Relaxed structures: amorphous Al35Sr31Ta20Si14 oxide

A learned potential made each cell by melting and quenching, and set its density. DFT then relaxed only the atoms.

A cell of the glass (Al10O47Si4Sr9Ta6), relaxed in r2SCAN:
76
Lattice="10.3138 0 0 0 10.3138 0 0 0 10.3138" pbc="T T T"
O 5.522 0.763 0.088
Sr 0.105 1.988 0.21
Si 4.558 5.673 0.23
Sr 2.02 8.302 0.189
O 7.744 7.707 0.469
O 8.345 0.117 0.682
Al 7.041 1.321 0.702
O 9.296 5.217 0.869
O 2.124 0.543 0.977
O 5.991 5.878 1.054
O 10.246 9.02 1.191
O 1.434 3.775 1.407
O 3.798 2.498 1.513
O 3.611 5.207 1.489
O 5.195 8.562 1.873
Si 2.972 3.814 2.013
Sr 7.429 4.032 1.986
Al 0.277 4.994 1.971
Ta 6.671 7.471 2.084
O 1.108 6.506 2.399
O 6.863 1.594 2.454
Ta 9.268 9.841 2.478
O 2.67 8.771 2.661
O 9.959 1.208 2.906
O 7.778 8.775 2.971
Sr 2.261 1.18 3.257
O 9.71 4.288 3.315
O 7.476 6.067 3.259
Al 4.282 8.689 3.545
O 2.866 3.701 3.615
Ta 1.484 7.74 3.773
O 0.101 8.995 3.914
O 4.546 0.113 4.044
Al 6.045 1.096 3.956
O 5.6 7.468 4.086
O 6.158 2.694 4.821
Al 10.132 4.962 4.841
O 3.121 7.909 4.884
O 7.278 0.289 4.953
Sr 8.862 2.195 4.971
Ta 6.991 6.421 5.047
O 0.934 6.315 5.079
Sr 3.179 5.146 5.459
O 8.611 5.555 5.532
O 0.34 3.619 5.762
O 5.852 5.102 5.815
O 7.62 7.933 6.036
Si 6.002 3.458 6.251
O 9.159 0.482 6.728
Ta 7.452 9.726 6.68
Sr 3.302 10 6.732
O 4.562 3.179 6.911
O 0.97 9.117 6.906
O 1.293 1.4 7.079
Sr 9.869 7.095 7.145
O 7.289 3.182 7.174
O 5.717 9.935 7.192
Al 0.9 3.164 7.339
Si 0.29 0.151 7.47
O 2.213 4.342 7.581
Al 3.643 3.687 8.335
O 8.006 9.135 8.447
O 9.895 3.185 8.477
Al 8.203 3.68 8.663
O 8.148 5.446 8.704
O 0.042 0.004 9.075
O 2.918 2.31 9.124
O 3.477 9.861 9.17
O 4.679 4.501 9.445
O 9.988 7.525 9.459
Sr 5.681 8.788 9.453
O 4.049 7.029 9.884
Al 9.186 9.14 9.867
Al 8.777 6.376 10.021
O 7.731 2.74 10.181
Ta 3.602 1.075 10.306

A cell of the glass (Al10O47Si4Sr9Ta6), relaxed in r2SCAN:
76
Lattice="10.3138 0 0 0 10.3138 0 0 0 10.3138" pbc="T T T"
O 3.998 5.14 0.124
Si 7.32 2.032 0.22
O 7.077 8.41 0.195
O 6.417 0.671 0.369
O 1.218 3.765 0.571
Al 5.709 4.769 0.603
Ta 7.947 6.614 0.604
O 8.949 4.957 0.84
O 4.551 9.246 0.839
O 1.609 0.426 0.934
Si 6.135 9.48 0.989
Sr 3.768 1.422 1.181
Ta 0.36 9.494 1.305
Sr 3.503 7.211 1.56
O 9.25 0.295 1.726
Al 10.287 4.26 1.695
O 6.474 6.126 1.73
O 7.688 2.471 1.771
O 9.036 7.53 1.994
O 5.192 3.931 2.188
O 1.27 8.184 2.398
O 6.451 9.475 2.608
Al 8.969 1.55 2.969
Al 6.461 2.849 3.037
O 9.951 3.068 2.974
O 0.426 5.43 2.978
Al 0.032 7.128 3.118
O 5.131 1.652 3.24
O 2.418 1.342 3.694
Al 4.76 4.733 3.768
O 4.306 6.388 3.802
Al 6.163 0.296 3.933
O 7.479 1.583 4.038
Sr 7.081 7.381 3.991
O 9.927 0.586 4.22
O 6.446 4.184 4.295
Al 0.058 4.225 4.395
Al 3.843 1.872 4.582
O 9.802 7.691 4.685
O 3.828 3.648 4.852
Ta 1.227 0.872 5.104
O 8.867 4.78 5.062
O 4.635 0.389 5.182
O 1.693 9.315 5.277
O 6.702 9.518 5.281
O 1.432 5.113 5.356
O 0.516 2.793 5.482
Si 7.373 4.608 5.636
Sr 3.114 7.12 5.861
O 6.812 6.036 6.11
Ta 10.293 8.693 6.248
O 2.756 1.896 6.269
Si 5.445 9.864 6.344
Ta 2.071 3.75 6.45
Sr 8.22 1.086 6.497
O 7.292 3.459 6.781
O 0.306 0.329 6.877
O 4.779 8.515 6.863
O 8.671 8.91 7.033
O 5.99 0.576 7.447
O 0.882 7.535 7.39
O 3.29 4.728 7.602
Sr 5.111 2.779 7.894
Sr 6.816 7.608 7.991
O 0.973 3.746 8.055
Sr 8.728 4.347 8.647
Sr 0.782 1.419 9.111
Al 0.375 7.302 9.077
O 9.024 6.769 9.196
O 3.119 2.637 9.417
O 8.567 2.01 9.511
Ta 2.449 4.444 9.545
O 6.71 5.679 9.631
O 1.587 6.222 9.711
O 0.277 8.884 9.864
O 6.217 3.172 10.094

A cell of the glass (Al10O47Si4Sr9Ta6), relaxed in r2SCAN:
76
Lattice="10.3138 0 0 0 10.3138 0 0 0 10.3138" pbc="T T T"
O 3.413 0.742 0.087
O 2.246 3.001 0.191
O 6.887 8.006 0.234
O 5.567 2.655 0.283
Al 1.741 4.606 0.609
Si 6.914 9.547 0.714
Si 2.609 1.712 1.122
O 3.089 5.562 1.168
O 8.276 10.221 1.213
Sr 0.155 9.261 1.505
O 9.193 6.987 1.693
O 1.322 1.14 1.897
O 0.596 4.566 1.924
Al 5.28 2.898 2.034
Sr 9.082 2.43 2.057
O 5.839 9.515 2.05
Sr 6.893 6.301 2.219
O 3.685 2.178 2.301
O 5.12 4.592 2.491
Si 3.833 5.606 2.62
O 4.49 7.115 2.649
O 6.606 2.147 2.863
Ta 10.056 5.951 2.936
O 1.157 7.302 3.02
O 8.556 4.74 3.189
O 3.01 9.334 3.431
Ta 4.85 8.936 3.524
O 2.997 5.203 3.946
Al 1.706 8.4 4.234
O 0.421 9.703 4.179
Sr 2.472 1.338 4.269
Al 6.487 1.306 4.355
O 9.695 2.096 4.477
O 5.061 0.259 4.599
O 9.642 6.431 4.835
O 5.838 7.895 4.773
O 7.752 0.177 4.887
Ta 9.625 0.454 5.323
Sr 8.535 4.113 5.523
O 6.452 2.569 5.608
Al 3.341 4.884 5.617
O 2.488 7.888 5.674
O 3.634 3.12 5.981
O 5.048 5.322 6.062
Al 5.84 6.92 6.256
Al 9.259 7.234 6.326
O 0.819 0.936 6.461
O 9.717 8.934 6.581
O 2.05 4.974 6.823
O 7.55 6.911 6.777
Ta 5.294 3.226 7.019
Sr 6.422 9.962 7.091
Al 3.08 8.171 7.262
O 8.637 0.768 7.351
O 4.867 7.963 7.369
O 9.911 3.465 7.531
O 10.256 6.464 7.549
O 4.821 1.605 7.965
Sr 1.997 2.66 8.019
O 7.173 3.201 7.958
Si 1.388 5.893 8.002
O 2.2 9.555 7.955
Ta 0.369 9.877 8.079
O 2.554 6.948 8.404
Ta 8.964 2.292 8.505
O 5.03 4.296 8.553
O 0.189 1.214 9.141
O 1.078 5.083 9.38
O 10.146 8.745 9.406
Al 6.617 3.778 9.64
Sr 8.731 6.645 9.57
Al 4.939 1.231 9.732
Sr 4.788 6.59 9.696
O 6.207 0.045 9.762
O 8.317 3.002 10.139
O 6.827 5.339 10.307

A cell of the glass (Al10O49Si5Sr9Ta6), relaxed in r2SCAN:
79
Lattice="10.4505 0 0 0 10.4505 0 0 0 10.4505" pbc="T T T"
Ta 6.369 3.788 0.122
O 0.644 4.506 0.145
Sr 2.9 5.502 0.217
O 5.754 1.804 0.381
O 8.473 3.125 0.415
Al 2.286 8.772 0.398
O 2.973 2.088 0.585
O 6.617 7.264 0.78
O 3.586 10.033 0.956
Al 10.06 3.598 1.246
Ta 1.637 0.874 1.278
O 0.113 1.889 1.441
Al 10.322 8.211 1.6
O 8.687 8.652 1.732
O 2.707 7.594 1.825
O 1 9.511 1.797
Sr 7.604 0.8 1.88
O 6.158 4.046 1.939
Si 7.206 8.062 2.072
O 6.316 9.325 2.362
O 2.698 5.106 2.747
O 10.051 4.216 2.89
O 0.233 7.163 2.983
O 2.362 0.912 3.07
Sr 3.993 3.101 3.168
Ta 2.029 6.706 3.317
O 7.282 7.022 3.349
Sr 4.206 9.605 3.293
O 5.411 1.204 3.564
Sr 7.667 4.41 3.958
Al 0.456 4.027 4.456
O 7.761 1.527 4.558
O 1.832 2.986 4.61
Al 1.71 1.27 4.674
O 2.673 7.935 4.652
Si 6.146 1.626 4.932
O 5.358 7.924 4.946
Si 6.899 7.351 4.963
O 0.1 0.711 5.18
O 5.764 3.175 5.239
O 1.212 5.586 5.174
Sr 10.315 8.614 5.3
O 9.581 3.456 5.439
Al 9.175 1.778 5.587
O 7.952 8.41 5.559
O 6.914 5.92 5.678
O 2.762 0.479 5.822
Al 3.93 7.712 5.894
O 5.717 0.633 6.186
O 3.5 6.133 6.529
Si 1.887 5.827 6.703
Al 4.135 0.288 6.859
O 8.704 1.295 7.221
O 4.088 8.933 7.172
Sr 5.629 4.637 7.267
O 1.169 7.199 7.254
O 9.983 9.086 7.694
Sr 7.456 9.619 7.682
Sr 1.059 0.711 7.841
O 1.763 4.657 7.812
O 3.697 1.182 8.332
O 9.798 5.71 8.396
O 5.847 7.192 8.645
O 10.34 2.7 8.735
O 6.889 2.916 8.682
Ta 10.194 7.511 8.689
Al 4.541 8.355 8.82
Al 0.372 4.365 8.865
Ta 8.527 2.072 9.006
O 8.325 7.741 9.244
O 5.331 9.83 9.367
O 7.323 5.3 9.749
Si 7.031 6.866 9.719
O 3.172 7.797 9.671
O 8.296 0.481 9.819
O 4.794 4.354 9.825
O 1.631 10.334 9.99
Ta 4.317 0.846 10.121
O 0.549 7.723 10.437

A cell of the glass (Al10O48Si4Sr10Ta6), relaxed in r2SCAN:
78
Lattice="10.4321 0 0 0 10.4321 0 0 0 10.4321" pbc="T T T"
Sr 0.159 4.952 0.107
Si 6.71 10.067 0.235
O 4.458 7.256 0.278
Ta 3.917 5.307 0.474
O 5.729 0.771 0.85
O 5.78 5.181 1.036
O 8.994 6.643 1.012
O 9.992 9.549 1.049
O 7.56 3.046 1.096
O 3.749 3.475 1.111
Al 2.288 2.442 1.238
O 2.216 5.803 1.247
O 7.325 8.983 1.303
Sr 2.15 9.127 1.404
O 3.088 0.988 1.824
O 0.654 2.736 1.882
Sr 9.033 1.246 2.087
Al 6.321 3.916 2.118
Ta 9.154 8.038 2.158
Al 4.783 1.109 2.37
Sr 5.575 7.635 2.854
O 0.433 7.773 2.892
O 5.401 2.685 3.095
O 3.09 7.769 3.097
O 0.407 5.087 3.445
Ta 2.139 6.168 3.441
O 5.178 10.2 3.417
Al 0.523 3.371 3.505
O 6.529 4.931 3.594
O 3.634 4.989 3.642
O 8.055 7.656 3.645
O 9.254 10.407 4.165
O 9.54 2.6 4.259
O 1.874 2.722 4.344
Ta 5.136 4.121 4.773
Sr 8.584 5.646 5.092
Sr 1.181 8.923 5.062
Al 4.794 10.088 5.121
Si 9.566 1.225 5.175
O 1.889 6.561 5.217
O 3.135 0.191 5.363
O 5.241 8.346 5.415
O 0.574 0.869 5.831
O 6.602 3.4 5.761
Sr 7.8 9.113 5.849
Ta 2.338 1.893 5.944
O 3.944 3.031 5.92
O 4.899 5.715 5.879
O 5.899 0.492 6.172
O 9.696 7.567 6.31
O 8.474 1.286 6.366
Si 5.385 7.149 6.544
Al 6.829 1.879 6.611
O 6.935 7.017 6.946
O 1.343 3.082 7.211
Sr 2.467 5.399 7.221
O 1.267 8.609 7.535
O 2.544 1.02 7.838
O 4.43 7.469 7.825
Si 10.367 7.647 7.781
O 6.649 2.284 8.367
Al 1.922 9.935 8.425
O 0.417 6.266 8.456
Al 0.954 2.053 8.659
O 9.299 8.462 8.796
O 0.476 0.312 9.103
Sr 4.24 2.192 9.243
O 3.826 4.807 9.16
O 9.746 2.636 9.313
O 8.011 4.66 9.256
Al 4.428 8.356 9.349
Sr 7.264 6.877 9.547
O 5.981 9.23 9.478
Ta 7.943 2.915 9.613
O 3.062 9.384 9.591
Al 9.55 9.889 9.79
O 1.926 2.606 9.973
O 8.062 0.442 10.081
